Relaxed crystal structures

Ti4NbCo5 (P4/mmm), relaxed in PBEsol:
{"group": "P4/mmm", "cell": {"a": 2.886, "c": 15.435}, "sites": [["Ti", "2g", 0, 0, 0.2061], ["Ti", "2g", 0, 0, 0.4024], ["Nb", "1a", 0, 0, 0], ["Co", "1d", 0.5, 0.5, 0.5], ["Co", "2h", 0.5, 0.5, 0.118], ["Co", "2h", 0.5, 0.5, 0.3039]]}
